Relaxed structures from a DFT study of gaseous HfFCl3; name: trichlorofluorohafnium

They can include metastable forms and fragments. An ion may have rearranged or come apart. Learned potentials proposed many of the starting structures.

The cation of HfFCl3 (3 Cl, 1 F and 1 Hf atoms, charge +1, doublet), relaxed in ωB97X-D3(BJ):
5
pbc="F F F"
Hf 0.201 -0.29 0.082
F 1.624 -1.145 -0.75
Cl 0.196 2.109 0
Cl -0.498 -1.22 2.03
Cl -1.522 0.546 -1.363

The anion of HfFCl3 (3 Cl, 1 F and 1 Hf atoms, charge -1, doublet), relaxed in ωB97X-D3(BJ):
5
pbc="F F F"
Hf 0.086 -0.032 0.006
F 1.819 -0.888 -0.221
Cl 0.884 2.201 -0.515
Cl -0.676 -1.555 1.738
Cl -2.112 0.274 -1.007
